Relaxed structures from a DFT study of interstitial H in amorphous In-Ga-Zn oxide (In:Ga:Zn = 2:2:1)

They can include metastable forms and reference structures, such as a clean host or a free molecule. Learned potentials proposed many of the starting structures, and made any amorphous part.

A periodic cell (Ga28HIn28O98Zn14, charge +1), relaxed in r2SCAN:
169
Lattice="12.8371 0 0 0 12.8371 0 0 0 12.8371" pbc="T T T"
O 6.242 1.597 0.14
Ga 7.839 0.701 0.339
O 0.281 0.088 0.406
O 4.775 11.419 0.362
Ga 11.589 11.897 0.541
O 9.279 1.766 0.577
O 2.589 5.005 0.62
In 5.632 3.572 0.72
Ga 11.187 8.752 0.679
O 6.474 6.384 0.795
Ga 1.33 9.926 0.77
Ga 2.548 3.179 1.082
In 1.042 6.396 1.096
O 9.402 5.021 1.184
O 2.111 8.319 1.17
O 12.353 10.201 1.239
In 8.406 10.718 1.184
O 9.495 8.935 1.3
O 3.296 0.707 1.522
O 12.544 4.646 1.519
O 11.974 7.371 1.629
Ga 7.766 5.598 1.83
In 5.69 8.05 1.818
O 2.155 11.234 1.778
O 10.287 11.986 1.812
Ga 1.441 0.31 1.872
O 7.441 12.461 1.862
Zn 10.971 5.756 2.019
O 7.147 3.841 2.122
Ga 3.99 11.2 2.054
In 9.318 3.008 2.197
O 1.459 2.337 2.349
O 4.19 3.449 2.376
O 11.278 2.381 2.583
O 7.214 9.469 2.701
O 4.27 6.735 2.848
O 4.419 9.508 2.794
Ga 12.815 3.325 2.857
In 4.356 1.357 3.184
O 1.247 6.586 3.211
O 7.676 6.777 3.196
In 2.706 8.175 3.229
Zn 12.364 10.7 3.209
O 0.261 12.769 3.245
In 10.869 0.46 3.347
In 9.018 8.346 3.323
Ga 4.151 5.021 3.475
Ga 7.451 0.219 3.622
O 4.741 12.031 3.57
O 8.956 1.31 3.715
O 10.891 9.236 3.686
O 6.3 1.715 3.768
O 10.506 6.377 3.858
In 12.319 7.666 3.947
O 0.836 9.405 3.882
Ga 6.903 3.484 4.1
O 8.773 3.995 4.056
In 5.997 10.229 4.287
O 5.738 4.856 4.423
O 12.803 4.019 4.559
O 2.888 4.574 4.717
O 11.335 11.671 4.653
Zn 6.594 6.534 4.818
O 7.464 11.648 4.814
O 3.319 1.195 4.927
Zn 1.253 5.544 4.93
Ga 9.761 5.259 5.118
O 5.869 8.228 5.213
O 2.782 8.476 5.306
Ga 10.492 10.114 5.343
In 0.352 0.076 5.386
O 11.255 1.366 5.441
Zn 9.158 2.363 5.458
O 9.02 8.837 5.489
Ga 1.308 9.656 5.684
O 0.352 6.99 5.753
O 1.845 11.515 5.777
In 2.672 2.903 5.899
In 3.893 12.307 5.923
Ga 12.16 3.015 6.027
O 7.111 3.072 5.987
O 8.161 5.992 6.073
O 0.89 1.928 6.202
O 10.377 3.851 6.16
Ga 4.364 8.58 6.152
O 4.712 10.429 6.224
O 12.007 9.461 6.272
O 5.851 0.061 6.83
Ga 10.546 0.224 6.797
O 8.715 0.939 6.772
Ga 9.062 7.545 6.777
O 9.788 11.275 6.761
O 10.632 6.547 6.906
Ga 6.097 1.834 6.962
In 7.708 11.804 7.03
O 4.333 2.397 7.294
O 12.361 12.296 7.375
In 7.394 4.543 7.539
In 12.397 7.699 7.514
O 2.483 4.228 7.619
O 1.417 9.631 7.569
O 12.508 3.862 7.716
O 4.083 8.141 7.923
Zn 11.323 10.507 7.874
O 6.753 10.144 8.001
Zn 1.415 11.593 7.975
O 5.511 5.31 8.056
O 3.368 12.237 8.14
Ga 4.21 4.037 8.237
In 10.784 4.851 8.236
O 10.813 1.338 8.311
O 6.789 2.584 8.534
O 8.67 7.822 8.51
In 4.746 10.542 8.57
Ga 1.149 3.535 8.737
O 8.997 4.042 8.721
Ga 2.396 8.56 8.673
In 8.823 1.748 8.829
O 1.196 7.22 8.867
O 11.56 8.936 9.048
Zn 4.895 6.851 9.149
O 8.238 12.399 9.223
Ga 11.897 0.184 9.298
In 3.537 1.181 9.33
Ga 7.47 9.039 9.268
O 1.52 1.843 9.367
O 10.818 11.498 9.507
O 11.524 6.207 9.705
O 3.188 9.743 9.827
O 0.6 11.904 9.824
O 4.144 3.295 9.921
O 6.246 7.909 10.061
O 1.199 4.614 10.242
In 10.053 7.8 10.245
Ga 0.453 6.324 10.314
Zn 6.762 12.374 10.445
O 5.334 0.855 10.478
O 8.716 9.641 10.512
O 5.639 10.807 10.478
In 6.362 2.697 10.622
Ga 9.321 11.434 10.632
In 12.195 10.159 10.733
O 8.357 1.972 10.83
Zn 2.317 11.182 10.76
O 11.706 1.099 10.931
O 4.148 6.236 10.896
O 2.804 0.153 11.21
O 8.66 6.556 11.298
In 0.896 1.078 11.385
In 3.004 4.473 11.38
In 6.51 6.504 11.561
Zn 10.143 2.069 11.653
O 10.894 3.859 11.693
O 11.415 8.404 11.746
O 6.446 4.382 11.791
O 1.291 6.879 11.838
O 1.171 10.072 11.81
Zn 9.587 5.11 11.925
H 7.746 9.455 11.916
O 10.723 11.114 12.001
O 8.114 12.089 12.032
Zn 3.116 7.604 12.061
Ga 5.42 10.032 12.105
O 1.286 2.833 12.435
In 4.409 0.601 12.495
O 3.897 2.822 12.595
Zn 12.493 3.729 12.579
O 4.704 8.463 12.721
O 7.145 9.548 12.702

A periodic cell (Ga28HIn28O98Zn14, charge +1), relaxed in HSE06:
169
Lattice="12.8371 0 0 0 12.8371 0 0 0 12.8371" pbc="T T T"
O 6.224 1.565 0.175
O 0.281 0.092 0.408
Ga 7.828 0.687 0.362
O 4.765 11.441 0.372
Ga 11.595 11.894 0.535
O 9.245 1.777 0.584
O 2.568 5.003 0.606
In 5.636 3.524 0.733
Ga 11.183 8.75 0.687
O 6.55 6.475 0.78
Ga 1.324 9.925 0.764
Ga 2.542 3.186 1.076
In 1.032 6.401 1.097
O 9.41 5.013 1.198
O 2.095 8.32 1.174
O 12.35 10.198 1.235
In 8.4 10.713 1.175
O 9.498 8.961 1.315
O 3.299 0.687 1.546
O 12.555 4.643 1.534
O 11.968 7.368 1.627
Ga 7.775 5.613 1.827
In 5.657 8.079 1.774
O 2.143 11.232 1.774
O 10.301 12.001 1.803
Ga 1.432 0.308 1.877
O 7.457 12.437 1.877
Zn 10.981 5.749 2.04
O 7.137 3.869 2.113
Ga 3.972 11.216 2.056
In 9.313 3.003 2.198
O 1.454 2.334 2.33
O 4.191 3.449 2.378
O 11.267 2.388 2.602
O 7.197 9.445 2.693
O 4.28 6.73 2.82
O 4.411 9.516 2.777
Ga 12.816 3.316 2.863
In 4.362 1.353 3.185
O 1.247 6.599 3.204
O 7.77 6.736 3.234
In 2.716 8.161 3.209
Zn 12.346 10.689 3.21
In 10.871 0.458 3.343
In 9.008 8.366 3.323
O 0.259 12.779 3.258
Ga 4.163 5.022 3.478
Ga 7.455 0.212 3.628
O 4.726 12.02 3.583
O 8.962 1.29 3.716
O 6.31 1.716 3.725
O 10.886 9.214 3.695
O 10.56 6.339 3.883
O 0.829 9.409 3.891
In 12.325 7.668 3.962
Ga 6.894 3.484 4.095
O 8.763 3.96 4.052
In 5.983 10.225 4.265
O 5.754 4.876 4.412
O -0.001 3.999 4.562
O 11.317 11.665 4.638
O 2.906 4.576 4.726
Zn 6.621 6.556 4.806
O 7.423 11.645 4.821
O 3.381 1.219 4.947
Zn 1.258 5.547 4.918
Ga 9.745 5.234 5.089
O 5.874 8.25 5.207
O 2.831 8.509 5.26
Ga 10.476 10.112 5.344
In 0.33 0.068 5.392
O 11.251 1.359 5.455
Zn 9.171 2.351 5.457
O 9.017 8.825 5.484
Ga 1.379 9.674 5.647
O 0.379 7.014 5.748
O 1.854 11.54 5.771
In 2.673 2.903 5.899
In 3.9 12.318 5.931
Ga 12.168 3.01 6.026
O 7.086 3.066 5.982
O 10.395 3.857 6.137
O 8.191 5.983 6.08
O 0.899 1.918 6.175
Ga 4.382 8.583 6.167
O 11.945 9.459 6.294
O 4.686 10.434 6.276
O 5.855 0.062 6.847
Ga 10.538 0.22 6.81
O 8.707 0.945 6.782
Ga 9.096 7.538 6.776
O 9.763 11.287 6.751
Ga 6.09 1.835 6.977
O 10.667 6.567 6.958
In 7.702 11.809 7.039
O 4.332 2.395 7.307
O 12.349 12.292 7.364
In 7.399 4.529 7.523
In 12.414 7.736 7.496
O 1.409 9.614 7.515
O 2.487 4.211 7.615
O 12.499 3.833 7.729
O 4.048 8.048 7.891
Zn 11.293 10.498 7.879
O 6.742 10.163 8.03
Zn 1.407 11.584 7.956
O 5.531 5.283 8.072
O 3.364 12.276 8.138
Ga 4.212 4.03 8.237
In 10.799 4.862 8.234
O 10.796 1.309 8.332
O 6.793 2.588 8.537
O 8.687 7.848 8.499
Ga 2.399 8.553 8.624
In 4.747 10.61 8.567
Ga 1.153 3.539 8.742
O 9.014 4.033 8.671
In 8.819 1.75 8.828
O 1.17 7.249 8.874
O 11.568 8.927 9.068
Zn 4.901 6.835 9.157
O 8.23 12.403 9.232
Ga 11.884 0.161 9.31
In 3.529 1.194 9.347
Ga 7.47 9.029 9.264
O 1.528 1.856 9.384
O 10.804 11.482 9.507
O 3.177 9.774 9.741
O 11.513 6.171 9.755
O 0.588 11.882 9.799
O 4.143 3.301 9.923
O 6.27 7.876 10.062
O 1.231 4.634 10.227
In 10.061 7.793 10.235
Ga 0.451 6.328 10.313
O 5.325 0.882 10.495
O 8.698 9.637 10.517
O 5.598 10.846 10.488
Zn 6.758 12.392 10.459
In 6.36 2.71 10.613
Ga 9.311 11.424 10.631
In 12.184 10.148 10.738
Zn 2.297 11.178 10.736
O 8.349 1.996 10.816
O 11.714 1.079 10.937
O 4.149 6.227 10.908
O 2.792 0.153 11.211
O 8.686 6.526 11.272
In 0.893 1.084 11.387
In 3.013 4.471 11.38
In 6.562 6.478 11.551
Zn 10.134 2.058 11.658
O 10.905 3.829 11.721
O 6.417 4.372 11.813
O 1.272 6.879 11.847
O 11.384 8.417 11.753
O 1.161 10.079 11.807
Zn 9.621 5.103 11.942
H 7.727 9.481 11.902
O 10.731 11.128 11.989
O 8.119 12.098 12.037
Zn 3.118 7.575 12.062
Ga 5.406 10.063 12.11
O 1.292 2.827 12.426
In 4.387 0.605 12.499
O 3.895 2.817 12.607
Zn 12.503 3.724 12.606
O 4.669 8.509 12.72
O 7.133 9.583 12.689

A periodic cell (Ga28In28O98Zn14), relaxed in r2SCAN:
168
Lattice="12.8371 0 0 0 12.8371 0 0 0 12.8371" pbc="T T T"
O 6.828 9.45 0.085
O 6.215 1.52 0.259
O 0.267 0.108 0.403
Ga 7.824 0.631 0.38
O 4.709 11.466 0.381
O 9.232 1.74 0.59
O 2.565 5.031 0.595
Ga 11.574 11.908 0.56
In 5.696 3.541 0.677
O 6.655 6.614 0.713
Ga 11.172 8.756 0.655
Ga 1.322 9.935 0.794
Ga 2.545 3.218 1.077
In 1 6.399 1.068
In 8.277 10.632 1.139
O 9.325 4.964 1.189
O 2.005 8.317 1.239
O 9.422 8.862 1.189
O 12.329 10.207 1.24
O 12.497 4.641 1.441
O 3.271 0.735 1.531
O 11.927 7.368 1.615
In 5.563 8.149 1.658
Ga 7.726 5.64 1.836
O 2.119 11.255 1.813
O 10.27 11.981 1.816
Ga 1.421 0.343 1.87
Zn 10.909 5.748 1.913
O 7.424 12.398 1.897
Ga 3.952 11.228 2.077
In 9.28 2.997 2.205
O 7.07 3.913 2.172
O 1.436 2.364 2.32
O 4.185 3.458 2.354
O 11.244 2.373 2.575
Ga 12.773 3.342 2.792
O 4.287 6.73 2.796
O 7.238 9.442 2.77
O 4.394 9.525 2.795
In 4.364 1.378 3.174
O 1.233 6.537 3.191
In 2.694 8.134 3.238
Zn 12.384 10.676 3.208
O 0.257 12.789 3.249
In 10.87 0.44 3.344
O 7.795 6.681 3.301
In 9.007 8.336 3.309
Ga 4.151 5.022 3.458
Ga 7.443 0.197 3.635
O 4.724 12.043 3.587
O 8.955 1.271 3.726
O 10.882 9.205 3.651
O 6.312 1.717 3.756
O 10.553 6.303 3.821
In 12.309 7.62 3.918
O 0.837 9.37 3.899
Ga 6.876 3.496 4.123
O 8.755 3.938 4.08
In 5.991 10.2 4.298
O 12.784 3.997 4.514
O 5.698 4.854 4.472
O 11.359 11.632 4.643
O 2.889 4.568 4.709
Zn 6.588 6.528 4.813
O 7.437 11.642 4.841
Zn 1.233 5.503 4.901
O 3.396 1.228 4.963
Ga 9.767 5.234 5.091
O 5.883 8.214 5.237
O 2.817 8.438 5.315
Ga 10.516 10.079 5.331
In 0.374 0.057 5.383
O 11.278 1.326 5.43
Zn 9.135 2.341 5.454
O 9.041 8.82 5.481
O 0.372 6.972 5.726
Ga 1.331 9.616 5.692
O 1.867 11.496 5.763
In 2.707 2.917 5.928
In 3.913 12.297 5.919
Ga 12.171 2.985 5.978
O 7.09 3.064 6.007
O 10.377 3.809 6.14
O 8.161 5.953 6.081
O 0.92 1.923 6.17
Ga 4.39 8.557 6.192
O 4.726 10.417 6.217
O 12.028 9.424 6.268
Ga 9.085 7.503 6.735
O 9.806 11.255 6.75
Ga 10.566 0.195 6.786
O 8.732 0.916 6.776
O 10.644 6.49 6.824
O 5.856 0.068 6.856
Ga 6.082 1.84 6.993
In 7.717 11.801 7.021
O 4.339 2.427 7.371
O 12.389 12.272 7.368
In 12.42 7.632 7.502
O 2.494 4.246 7.641
In 7.403 4.533 7.562
O 1.505 9.602 7.562
O 12.52 3.824 7.665
Zn 11.363 10.49 7.857
O 4.215 8.175 7.989
O 6.774 10.152 7.99
Zn 1.455 11.557 7.972
O 5.56 5.336 8.132
O 3.393 12.227 8.146
In 10.785 4.798 8.179
O 10.834 1.309 8.297
Ga 4.214 4.108 8.3
O 8.755 7.815 8.475
O 6.827 2.562 8.552
In 4.751 10.495 8.578
Ga 1.142 3.51 8.709
O 9.011 4.015 8.744
Ga 2.475 8.494 8.669
In 8.848 1.701 8.829
O 1.263 7.167 8.792
O 11.678 8.948 9.03
Ga 7.566 9.051 9.193
O 8.25 12.33 9.243
Ga 11.907 0.155 9.293
In 3.59 1.194 9.322
O 1.57 1.843 9.356
Zn 5.069 6.833 9.392
O 11.627 6.237 9.489
O 10.823 11.47 9.495
O 3.175 9.718 9.848
O 0.623 11.897 9.812
O 4.202 3.341 9.972
O 1.086 4.543 10.241
Ga 0.505 6.301 10.238
In 10.238 7.772 10.167
O 6.384 8.002 10.154
O 5.366 0.905 10.509
O 8.774 9.553 10.522
O 5.552 10.897 10.494
Zn 6.771 12.389 10.458
In 6.43 2.727 10.63
O 3.695 6.284 10.606
In 12.244 10.2 10.738
Ga 9.325 11.369 10.653
O 8.379 1.832 10.827
Zn 2.349 11.194 10.759
O 11.736 1.104 10.905
O 2.813 0.177 11.201
In 0.913 1.105 11.385
In 2.923 4.473 11.359
O 9.016 6.576 11.361
Zn 10.153 2.01 11.67
O 10.714 3.859 11.67
O 11.473 8.475 11.728
O 1.153 6.9 11.822
O 1.207 10.11 11.837
O 6.952 4.224 11.938
Zn 9.004 4.725 11.922
Zn 2.978 7.641 11.863
In 7.464 7.728 11.935
O 10.744 11.16 11.983
Ga 5.266 10.075 12.084
O 8.077 11.989 12.081
O 1.246 2.884 12.417
In 4.395 0.625 12.504
Zn 12.386 3.762 12.453
O 3.915 2.866 12.589
O 4.403 8.573 12.663

A periodic cell (Ga28In28O98Zn14), relaxed in HSE06:
168
Lattice="12.8371 0 0 0 12.8371 0 0 0 12.8371" pbc="T T T"
O 6.815 9.424 0.058
O 6.198 1.482 0.299
O 0.285 0.116 0.401
Ga 7.818 0.614 0.402
O 4.701 11.46 0.377
O 9.2 1.751 0.595
O 2.554 5.04 0.58
Ga 11.591 11.917 0.55
In 5.705 3.502 0.686
O 6.662 6.627 0.738
Ga 11.165 8.762 0.666
Ga 1.315 9.933 0.785
Ga 2.547 3.237 1.073
In 0.989 6.405 1.071
In 8.227 10.606 1.111
O 9.323 4.962 1.211
O 1.996 8.317 1.236
O 9.429 8.909 1.223
O 12.329 10.207 1.233
O 12.506 4.646 1.452
O 3.284 0.705 1.556
O 11.918 7.371 1.613
In 5.533 8.145 1.643
O 2.111 11.249 1.803
O 10.325 12.02 1.825
Ga 1.423 0.341 1.874
Ga 7.726 5.641 1.853
Zn 10.913 5.747 1.934
O 7.457 12.371 1.911
Ga 3.939 11.233 2.072
In 9.28 2.991 2.205
O 7.062 3.919 2.171
O 1.437 2.367 2.293
O 4.188 3.457 2.359
O 11.241 2.392 2.591
Ga 12.782 3.341 2.793
O 4.279 6.726 2.788
O 7.209 9.432 2.758
O 4.383 9.523 2.773
In 4.379 1.367 3.175
O 1.225 6.554 3.186
In 2.691 8.129 3.222
Zn 12.355 10.671 3.201
In 10.89 0.456 3.349
O 7.856 6.675 3.317
In 8.988 8.375 3.314
O 0.271 12.809 3.266
Ga 4.163 5.019 3.463
Ga 7.462 0.189 3.642
O 4.719 12.027 3.585
O 8.968 1.26 3.732
O 6.326 1.708 3.731
O 10.875 9.191 3.667
O 10.597 6.272 3.841
In 12.309 7.625 3.935
O 0.825 9.379 3.904
Ga 6.871 3.487 4.12
O 8.746 3.917 4.072
In 5.972 10.207 4.28
O 12.825 3.98 4.515
O 5.722 4.872 4.456
O 11.355 11.636 4.638
O 2.908 4.57 4.721
Zn 6.615 6.547 4.807
O 7.41 11.638 4.846
Zn 1.242 5.51 4.893
O 3.457 1.244 4.978
Ga 9.748 5.216 5.062
O 5.881 8.231 5.222
O 2.844 8.467 5.279
Ga 10.509 10.086 5.337
In 0.364 0.05 5.39
O 11.278 1.329 5.445
Zn 9.156 2.335 5.456
O 9.041 8.816 5.483
O 0.388 6.99 5.725
Ga 1.378 9.638 5.661
O 1.88 11.517 5.764
In 2.713 2.913 5.922
In 3.925 12.311 5.937
Ga 12.185 2.984 5.974
O 7.074 3.063 6.006
O 0.934 1.914 6.146
O 10.398 3.825 6.115
O 8.191 5.951 6.087
Ga 4.398 8.567 6.188
O 4.715 10.427 6.235
O 11.987 9.427 6.284
Ga 9.115 7.502 6.739
O 9.791 11.268 6.742
Ga 10.568 0.193 6.798
O 8.732 0.922 6.787
O 5.867 0.072 6.864
O 10.678 6.522 6.872
Ga 6.082 1.842 7.005
In 7.715 11.806 7.023
O 4.34 2.417 7.381
O 12.382 12.273 7.356
In 7.408 4.525 7.549
In 12.434 7.671 7.488
O 1.49 9.594 7.522
O 2.502 4.225 7.633
O 12.513 3.798 7.673
Zn 11.347 10.487 7.864
O 4.192 8.144 7.966
O 6.766 10.17 8.005
Zn 1.454 11.553 7.96
O 5.569 5.308 8.13
O 3.4 12.249 8.147
In 10.802 4.817 8.166
O 10.824 1.284 8.317
Ga 4.217 4.089 8.301
O 8.755 7.828 8.47
O 6.832 2.568 8.555
Ga 2.469 8.504 8.637
In 4.751 10.524 8.574
Ga 1.147 3.508 8.706
O 9.031 4.008 8.689
In 8.85 1.704 8.824
O 1.241 7.196 8.803
O 11.674 8.938 9.046
Ga 7.564 9.052 9.188
Ga 11.903 0.14 9.309
In 3.587 1.199 9.338
O 8.247 12.33 9.255
O 1.581 1.851 9.367
Zn 5.056 6.82 9.369
O 11.605 6.208 9.543
O 10.819 11.461 9.494
O 3.161 9.753 9.786
O 0.613 11.879 9.79
O 4.195 3.333 9.973
O 6.379 7.988 10.13
O 1.113 4.559 10.219
Ga 0.496 6.302 10.237
In 10.229 7.764 10.17
O 5.362 0.914 10.527
O 8.768 9.557 10.51
O 5.535 10.899 10.496
Zn 6.765 12.386 10.467
In 6.436 2.722 10.623
O 3.712 6.258 10.617
Ga 9.32 11.363 10.648
In 12.227 10.19 10.74
Zn 2.322 11.199 10.746
O 8.381 1.84 10.809
O 11.752 1.099 10.911
O 2.805 0.183 11.206
In 0.918 1.125 11.389
In 2.922 4.458 11.355
O 8.988 6.584 11.36
Zn 10.146 2.004 11.671
O 10.708 3.843 11.706
O 11.434 8.491 11.736
O 1.137 6.891 11.828
O 1.188 10.116 11.831
O 6.929 4.197 11.947
Zn 9.02 4.74 11.944
Zn 2.983 7.589 11.875
In 7.406 7.687 11.912
O 10.755 11.189 11.97
Ga 5.254 10.074 12.081
O 8.073 11.982 12.095
O 1.252 2.9 12.401
In 4.382 0.621 12.511
Zn 12.386 3.771 12.474
O 3.916 2.861 12.604
O 4.398 8.566 12.651

A periodic cell (Ga28HIn28O98Zn14, charge +1), relaxed in r2SCAN:
169
Lattice="12.8371 0 0 0 12.8371 0 0 0 12.8371" pbc="T T T"
O 6.275 1.552 0.126
O 6.854 9.384 0.086
O 0.243 0.103 0.434
Ga 7.825 0.612 0.443
O 4.735 11.454 0.4
O 9.255 1.71 0.574
In 5.737 3.59 0.627
O 2.549 4.967 0.598
Ga 11.563 11.891 0.62
O 6.682 6.535 0.7
Ga 11.194 8.736 0.695
Ga 1.325 9.945 0.831
Ga 2.617 3.138 1.1
In 1.051 6.4 1.11
O 9.473 4.913 1.232
O 9.444 8.845 1.219
In 8.271 10.597 1.159
O 2.023 8.333 1.273
O 12.333 10.204 1.28
O 3.259 0.827 1.491
O 12.562 4.631 1.486
O 11.974 7.372 1.66
In 5.609 8.085 1.679
Ga 7.852 5.607 1.768
O 2.147 11.286 1.813
Ga 1.416 0.357 1.889
O 10.24 11.965 1.857
O 7.389 12.379 1.913
Zn 10.986 5.748 2.004
O 7.139 3.885 2.105
Ga 3.974 11.188 2.088
In 9.323 2.979 2.203
O 4.219 3.445 2.346
O 1.446 2.354 2.365
O 11.276 2.349 2.593
Ga 12.796 3.334 2.845
O 4.297 6.713 2.801
O 7.249 9.411 2.774
O 4.426 9.498 2.798
In 4.349 1.365 3.189
O 1.261 6.542 3.232
O 7.827 6.657 3.242
In 2.72 8.131 3.261
In 9.039 8.318 3.323
Zn 12.391 10.682 3.254
O 0.254 12.761 3.27
In 10.862 0.434 3.373
Ga 4.151 5.001 3.455
Ga 7.428 0.202 3.639
O 4.72 12.041 3.58
O 8.942 1.271 3.721
O 10.903 9.222 3.684
O 6.303 1.72 3.75
O 10.563 6.337 3.869
O 0.856 9.385 3.93
In 12.335 7.641 3.96
Ga 6.894 3.494 4.079
O 8.771 3.927 4.076
In 6 10.177 4.292
O 5.721 4.847 4.434
O 12.756 4.014 4.564
O 2.891 4.55 4.713
Zn 6.6 6.531 4.74
O 11.347 11.657 4.698
O 7.434 11.632 4.82
Zn 1.245 5.511 4.942
O 3.341 1.191 4.954
Ga 9.735 5.241 5.084
O 5.907 8.2 5.242
O 2.845 8.446 5.333
In 0.36 0.048 5.41
Ga 10.502 10.089 5.358
O 11.217 1.359 5.46
Zn 9.122 2.335 5.464
O 9.014 8.853 5.472
Ga 1.356 9.608 5.718
O 0.41 7.004 5.763
O 1.853 11.489 5.813
In 2.668 2.892 5.916
In 3.904 12.278 5.927
Ga 12.133 2.99 6.022
O 7.101 3.083 5.989
O 8.161 5.992 6.054
O 0.877 1.916 6.182
O 10.314 3.846 6.205
Ga 4.419 8.551 6.202
O 4.762 10.413 6.219
O 12.003 9.451 6.311
Ga 9.084 7.538 6.73
O 5.838 0.091 6.825
Ga 10.538 0.197 6.804
O 8.688 0.906 6.799
O 10.663 6.565 6.825
O 9.769 11.263 6.786
Ga 6.083 1.861 6.969
In 7.676 11.803 6.961
O 4.337 2.446 7.321
O 12.363 12.297 7.409
In 7.347 4.586 7.506
In 12.437 7.676 7.529
O 2.417 4.209 7.647
O 1.488 9.572 7.591
O 12.455 3.796 7.723
Zn 11.317 10.494 7.9
O 4.227 8.191 8.004
Zn 1.42 11.535 8.003
In 10.765 4.888 8.143
O 5.495 5.323 8.118
O 6.782 10.242 8.066
O 3.376 12.183 8.158
O 10.78 1.329 8.316
Ga 4.147 4.099 8.265
O 6.866 2.573 8.528
O 8.779 7.896 8.463
In 4.727 10.459 8.604
Ga 2.473 8.457 8.686
Ga 1.09 3.482 8.756
O 1.263 7.13 8.813
In 8.802 1.632 8.88
O 8.898 4.469 8.863
O 11.681 8.96 9.076
Ga 7.572 9.076 9.216
Ga 11.888 0.185 9.303
In 3.525 1.149 9.31
O 1.508 1.794 9.354
Zn 5.066 6.808 9.402
O 8.261 12.445 9.409
O 11.625 6.233 9.534
O 10.81 11.496 9.526
O 4.117 3.271 9.914
O 3.156 9.668 9.885
O 0.602 11.921 9.863
O 6.395 7.976 10.131
In 10.227 7.761 10.184
O 1.043 4.5 10.32
Ga 0.504 6.286 10.272
O 5.343 0.831 10.453
O 5.52 10.823 10.532
Zn 6.722 12.283 10.518
In 6.253 2.686 10.573
O 3.67 6.256 10.586
O 8.772 9.567 10.555
Ga 9.34 11.375 10.716
O 8.528 2.47 10.759
In 12.234 10.196 10.774
Zn 2.357 11.153 10.786
O 11.725 1.196 10.898
Zn 8.542 4.594 10.866
O 2.83 0.135 11.204
O 8.972 6.453 11.262
In 0.904 1.01 11.392
In 2.948 4.441 11.372
Zn 10.206 2.066 11.737
O 6.653 4.338 11.695
O 11.443 8.466 11.758
O 10.865 3.961 11.891
O 1.16 6.894 11.854
Zn 2.988 7.622 11.858
In 7.445 7.637 11.913
O 1.192 10.113 11.874
O 10.755 11.178 12.016
Ga 5.271 10.022 12.135
O 8.071 11.999 12.116
O 1.375 2.759 12.424
In 4.409 0.616 12.505
Zn 12.649 3.779 12.5
O 3.988 2.868 12.561
H 10.377 4.428 12.605
O 4.424 8.508 12.691
